Relaxed crystal structures

BiCuO2 (P21/m), relaxed in rev-vdW-DF2:
{"group": "P2_1/m", "cell": {"a": 6.106, "b": 3.615, "c": 6.652, "beta": 116.69}, "sites": [["Bi", "2e", 0.0758, 0.25, 0.2685], ["Cu", "2e", 0.4701, 0.25, 0.8331], ["O", "2e", 0.1341, 0.25, 0.6955], ["O", "2e", 0.7988, 0.25, 0.9143]]}

Bi3InTe6 (R3m), relaxed in rev-vdW-DF2:
{"group": "R3m", "cell": {"a": 4.387, "c": 60.956}, "sites": [["Bi", "3a", 0, 0, 0], ["Bi", "3a", 0, 0, 0.1019], ["Bi", "3a", 0, 0, 0.5029], ["In", "3a", 0, 0, 0.6013], ["Te", "3a", 0, 0, 0.1982], ["Te", "3a", 0, 0, 0.2995], ["Te", "3a", 0, 0, 0.4064], ["Te", "3a", 0, 0, 0.6954], ["Te", "3a", 0, 0, 0.8022], ["Te", "3a", 0, 0, 0.9103]]}

KNH2 (P21/m), relaxed in rev-vdW-DF2:
{"group": "P2_1/m", "cell": {"a": 4.56, "b": 3.733, "c": 6.184, "beta": 95.65}, "sites": [["K", "2e", 0.2226, 0.25, 0.311], ["N", "2e", 0.2756, 0.25, 0.7621], ["H", "4f", 0.3028, 0.037, 0.8692]]}

Ca2SeI2 (R-3m), relaxed in rev-vdW-DF2:
{"group": "R-3m", "cell": {"a": 4.305, "c": 31.36}, "sites": [["Ca", "6c", 0, 0, 0.3865], ["Se", "3a", 0, 0, 0], ["I", "6c", 0, 0, 0.2213]]}
